Relaxed crystal structures

SrBi2NiSe5 (P4/mbm), relaxed in r2SCAN:
{"group": "P4/mbm", "cell": {"a": 7.545, "c": 8.909}, "sites": [["Sr", "2c", 0, 0.5, 0.5], ["Bi", "4e", 0, 0, 0.1829], ["Ni", "2d", 0, 0.5, 0], ["Se", "2b", 0, 0, 0.5], ["Se", "8k", 0.149, 0.649, 0.1909]]}

SrBi2NiSe5 (Cmcm), relaxed in r2SCAN:
{"group": "Cmcm", "cell": {"a": 4.107, "b": 13.141, "c": 17.522}, "sites": [["Sr", "4c", 0, 0.5214, 0.25], ["Ni", "4a", 0, 0, 0], ["Bi", "8f", 0, 0.2713, 0.1005], ["Se", "4c", 0, 0.1928, 0.25], ["Se", "8f", 0, 0.383, 0.5487], ["Se", "8f", 0, 0.0794, 0.6294]]}

SrBi2NiSe5 (P21/m), relaxed in r2SCAN:
{"group": "P2_1/m", "cell": {"a": 7.404, "b": 4.169, "c": 33.178, "beta": 89.61}, "sites": [["Ni", "2e", 0.3913, 0.25, 0.0054], ["Ni", "2e", 0.8923, 0.25, 0.0061], ["Se", "2e", 0.3579, 0.75, 0.0375], ["Se", "2e", 0.8607, 0.75, 0.0378], ["Se", "2e", 0.1143, 0.25, 0.1313], ["Se", "2e", 0.6138, 0.75, 0.1323], ["Bi", "2e", 0.4428, 0.25, 0.1774], ["Bi", "2e", 0.9447, 0.75, 0.177], ["Se", "2e", 0.7723, 0.25, 0.2359], ["Se", "2e", 0.2717, 0.75, 0.2363], ["Sr", "2e", 0.1003, 0.25, 0.2927], ["Sr", "2e", 0.6009, 0.75, 0.2925], ["Se", "2e", 0.4295, 0.25, 0.349], ["Se", "2e", 0.9291, 0.75, 0.3491], ["Bi", "2e", 0.757, 0.25, 0.4079], ["Bi", "2e", 0.2572, 0.75, 0.4079], ["Se", "2e", 0.0873, 0.25, 0.4533], ["Se", "2e", 0.5871, 0.75, 0.4533]]}

SrBi2Se4 (R-3m), no spin, relaxed in r2SCAN:
{"group": "R-3m", "cell": {"a": 4.246, "c": 41.042}, "sites": [["Sr", "3a", 0, 0, 0], ["Bi", "6c", 0, 0, 0.4261], ["Se", "6c", 0, 0, 0.1292], ["Se", "6c", 0, 0, 0.2879]]}

SrBi2NiSe5 (P21/m), relaxed in r2SCAN:
{"group": "P2_1/m", "cell": {"a": 7.401, "b": 4.17, "c": 66.082, "beta": 89.57}, "sites": [["Se", "2e", 0.2501, 0.25, 0], ["Sr", "2e", 0.5789, 0.25, 0.0284], ["Sr", "2e", 0.0791, 0.75, 0.0284], ["Se", "2e", 0.908, 0.25, 0.0569], ["Se", "2e", 0.4078, 0.75, 0.0569], ["Sr", "2e", 0.2366, 0.25, 0.0854], ["Sr", "2e", 0.7372, 0.75, 0.0853], ["Se", "2e", 0.5657, 0.25, 0.1136], ["Se", "2e", 0.0653, 0.75, 0.1138], ["Bi", "2e", 0.8926, 0.25, 0.1434], ["Bi", "2e", 0.3945, 0.75, 0.1431], ["Se", "2e", 0.2235, 0.25, 0.1658], ["Se", "2e", 0.723, 0.75, 0.1663], ["Se", "2e", 0.4792, 0.25, 0.2134], ["Se", "2e", 0.9764, 0.25, 0.2133], ["Ni", "2e", 0.4461, 0.75, 0.2295], ["Ni", "2e", 0.945, 0.75, 0.2292], ["Ni", "2e", 0.2283, 0.25, 0.2349], ["Ni", "2e", 0.7293, 0.25, 0.2353], ["Se", "2e", 0.1953, 0.75, 0.251], ["Se", "2e", 0.6978, 0.75, 0.2512], ["Se", "2e", 0.9515, 0.25, 0.2976], ["Se", "2e", 0.451, 0.75, 0.2982], ["Bi", "2e", 0.2798, 0.25, 0.321], ["Bi", "2e", 0.7819, 0.75, 0.3207], ["Se", "2e", 0.6094, 0.25, 0.3498], ["Se", "2e", 0.1087, 0.75, 0.3499], ["Bi", "2e", 0.9365, 0.25, 0.3791], ["Bi", "2e", 0.437, 0.75, 0.379], ["Se", "2e", 0.267, 0.25, 0.4019], ["Se", "2e", 0.7666, 0.75, 0.402], ["Se", "2e", 0.5923, 0.25, 0.448], ["Se", "2e", 0.0923, 0.75, 0.448], ["Bi", "2e", 0.9222, 0.25, 0.471], ["Bi", "2e", 0.4222, 0.75, 0.471], ["Se", "2e", 0.25, 0.25, 0.5]]}

SrBi2NiSe5 (C2/m), relaxed in r2SCAN:
{"group": "C2/m", "cell": {"a": 13.575, "b": 4.116, "c": 17.508, "beta": 90.72}, "sites": [["Ni", "2b", 0, 0.5, 0], ["Ni", "2c", 0, 0, 0.5], ["Sr", "4i", 0.236, 0, 0.1035], ["Bi", "4i", 0.4591, 0.5, 0.2093], ["Bi", "4i", 0.2117, 0.5, 0.3928], ["Se", "4i", 0.3877, 0.5, 0.0503], ["Se", "4i", 0.0811, 0.5, 0.1315], ["Se", "4i", 0.3296, 0, 0.2594], ["Se", "4i", 0.0704, 0, 0.3683], ["Se", "4i", 0.1282, 0.5, 0.5332]]}

SrBi2NiSe5 (Pnma), relaxed in r2SCAN:
{"group": "Pnma", "cell": {"a": 9.673, "b": 4.134, "c": 23.75}, "sites": [["Bi", "4c", 0.8247, 0.25, 0.8662], ["Bi", "4c", 0.1819, 0.25, 0.973], ["Se", "4c", 1.0281, 0.75, 0.9149], ["Se", "4c", 0.3685, 0.75, 0.0188], ["Se", "4c", 0.3584, 0.25, 0.8849], ["Se", "4c", 0.6397, 0.75, 0.8403], ["Se", "4c", 0.95, 0.25, 0.7656], ["Ni", "4c", 0.4939, 0.75, 0.926], ["Sr", "4c", 0.2178, 0.75, 0.7917]]}

SrBi2NiSe5 (Pnma), relaxed in r2SCAN:
{"group": "Pnma", "cell": {"a": 9.24, "b": 4.069, "c": 25.176}, "sites": [["Bi", "4c", 0.8692, 0.25, 0.8693], ["Ni", "4c", 0.1532, 0.25, 0.9769], ["Se", "4c", 0.0075, 0.75, 0.9444], ["Se", "4c", 0.3088, 0.75, 0.0196], ["Se", "4c", 0.306, 0.25, 0.888], ["Se", "4c", 0.6748, 0.75, 0.8334], ["Se", "4c", 1.0097, 0.25, 0.773], ["Bi", "4c", 0.4951, 0.75, 0.9285], ["Sr", "4c", 0.2864, 0.75, 0.7841]]}

SrBi2NiSe5 (P21/c), relaxed in r2SCAN:
{"group": "P2_1/c", "cell": {"a": 8.218, "b": 24.745, "c": 9.34, "beta": 89.87}, "sites": [["Bi", "4e", 0.1239, 0.8657, 0.8438], ["Bi", "4e", 0.6298, 0.8673, 0.8475], ["Ni", "4e", 0.12, 0.9752, 0.1669], ["Bi", "4e", 0.6346, 0.9769, 0.1683], ["Ni", "4e", 0.8789, 0.9286, 0.4966], ["Bi", "4e", 0.3596, 0.9282, 0.4925], ["Se", "4e", 0.8907, 0.9424, -0.0024], ["Se", "4e", 0.3582, 0.9279, 0.0291], ["Se", "4e", 0.9052, 0.0167, 0.3454], ["Se", "4e", 0.3313, 0.0252, 0.3327], ["Se", "4e", 0.1026, 0.8908, 0.3254], ["Se", "4e", 0.6463, 0.8832, 0.3439], ["Se", "4e", 0.8747, 0.8413, 0.649], ["Se", "4e", 0.377, 0.8295, 0.6649], ["Se", "4e", 0.1238, 0.7702, 0.987], ["Se", "4e", 0.6271, 0.771, 0.9886], ["Sr", "4e", 0.3748, 0.7921, 0.26], ["Sr", "4e", 0.8754, 0.7819, 0.2623]]}

SrBi2NiSe5 (P3), relaxed in r2SCAN:
{"group": "P3", "cell": {"a": 7.411, "c": 37.684}, "sites": [["Se", "1b", "1/3", "2/3", 0.041], ["Se", "3d", 0.8322, 0.6656, 0.0453], ["Ni", "1c", "2/3", "1/3", 0.0212], ["Ni", "3d", 0.1674, 0.333, 0.0217], ["Ni", "3d", 0.8341, 0.6701, 0.9827], ["Se", "1c", "2/3", "1/3", 0.9598], ["Se", "3d", 0.17, 0.3377, 0.9616], ["Se", "1a", 0, 0, 0.1304], ["Se", "1b", "1/3", "2/3", 0.1321], ["Se", "1c", "2/3", "1/3", 0.1322], ["Bi", "3d", 0.3294, 0, 0.1694], ["Se", "3d", 0.656, 0, 0.2233], ["Sr", "1a", 0, 0, 0.2689], ["Bi", "1b", "1/3", "2/3", 0.2687], ["Bi", "1c", "2/3", "1/3", 0.2688], ["Se", "3d", 0.3425, 0.0001, 0.3149], ["Bi", "3d", 0.67, 0, 0.368], ["Se", "1a", 0, 0, 0.4068], ["Se", "1b", "1/3", "2/3", 0.4053], ["Se", "1c", "2/3", "1/3", 0.4053], ["Se", "3d", 0.6666, 0, 0.4915], ["Bi", "1a", 0, 0, 0.5307], ["Bi", "1b", "1/3", "2/3", 0.5307], ["Bi", "1c", "2/3", "1/3", 0.5307], ["Se", "3d", 0.3334, 0, 0.5817], ["Sr", "3d", 0.6667, 0, 0.6311], ["Se", "1a", 0, 0, 0.6803], ["Se", "1b", "1/3", "2/3", 0.6802], ["Se", "1c", "2/3", "1/3", 0.6802], ["Sr", "3d", 0.3335, 0.0001, 0.7299], ["Se", "3d", 0.6668, -0.0007, 0.7788], ["Bi", "1a", 0, 0, 0.8304], ["Bi", "1b", "1/3", "2/3", 0.8305], ["Bi", "1c", "2/3", "1/3", 0.8301], ["Se", "3d", 0.3346, 0.0011, 0.8694]]}

MgSe (Fm-3m), no spin, relaxed in r2SCAN:
{"group": "Fm-3m", "cell": {"a": 5.472}, "sites": [["Mg", "4a", 0, 0, 0], ["Se", "4b", 0.5, 0.5, 0.5]]}

SrBi2MgSe5 (Pnma), no spin, relaxed in r2SCAN:
{"group": "Pnma", "cell": {"a": 9.521, "b": 4.146, "c": 25.197}, "sites": [["Bi", "4c", 0.8579, 0.25, 0.8674], ["Mg", "4c", 0.1528, 0.25, 0.976], ["Se", "4c", 0.0048, 0.75, 0.9359], ["Se", "4c", 0.321, 0.75, 0.0211], ["Se", "4c", 0.3154, 0.25, 0.8843], ["Se", "4c", 0.6702, 0.75, 0.8326], ["Se", "4c", 0.9976, 0.25, 0.7727], ["Bi", "4c", 0.4939, 0.75, 0.9262], ["Sr", "4c", 0.2751, 0.75, 0.7834]]}

SrBi2NiSe5 (P-1), relaxed in r2SCAN:
{"group": "P-1", "cell": {"a": 4.16, "b": 7.455, "c": 34.116, "alpha": 88.52, "beta": 87.4, "gamma": 89.99}, "sites": [["Sr", "2i", 0.1696, 0.4038, 0.2166], ["Sr", "2i", 0.2096, 0.0734, 0.1083], ["Bi", "2i", 0.1273, 0.733, 0.3277], ["Bi", "2i", 0.2516, 0.7506, 0.9957], ["Bi", "2i", 0.33, 0.0958, 0.7858], ["Bi", "2i", 0.3737, 0.77, 0.6719], ["Ni", "2i", 0.2272, 0.8737, 0.5032], ["Ni", "2i", 0.2282, 0.3748, 0.5037], ["Se", "2i", 0.1073, 0.3941, 0.3717], ["Se", "2i", 0.1462, 0.0627, 0.2708], ["Se", "2i", 0.1858, 0.7528, 0.1681], ["Se", "2i", 0.2314, 0.4031, 0.0495], ["Se", "2i", 0.2687, 0.072, 0.9497], ["Se", "2i", 0.2873, 0.6286, 0.4629], ["Se", "2i", 0.289, 0.1297, 0.4634], ["Se", "2i", 0.3118, 0.78, 0.8342], ["Se", "2i", 0.3504, 0.4289, 0.7285], ["Se", "2i", 0.3868, 0.1021, 0.6278]]}

SrBi2Se4 (P21/m), no spin, relaxed in r2SCAN:
{"group": "P2_1/m", "cell": {"a": 7.407, "b": 4.242, "c": 28.236, "beta": 89.82}, "sites": [["Sr", "2e", 0.9168, 0.25, 0.26], ["Sr", "2e", 0.5795, 0.25, 0.1298], ["Bi", "2e", 0.2509, 0.25, 0.6063], ["Bi", "2e", 0.25, 0.25, 0.9949], ["Bi", "2e", 0.2513, 0.25, 0.3931], ["Bi", "2e", 0.5824, 0.25, 0.7431], ["Se", "2e", 0.9152, 0.25, 0.4461], ["Se", "2e", 0.2695, 0.25, 0.8012], ["Se", "2e", 0.2638, 0.25, 0.202], ["Se", "2e", 0.5812, 0.25, 0.5539], ["Se", "2e", 0.5699, 0.25, 0.9396], ["Se", "2e", 0.5791, 0.25, 0.325], ["Se", "2e", 0.9131, 0.25, 0.6743], ["Se", "2e", 0.9059, 0.25, 0.0592]]}
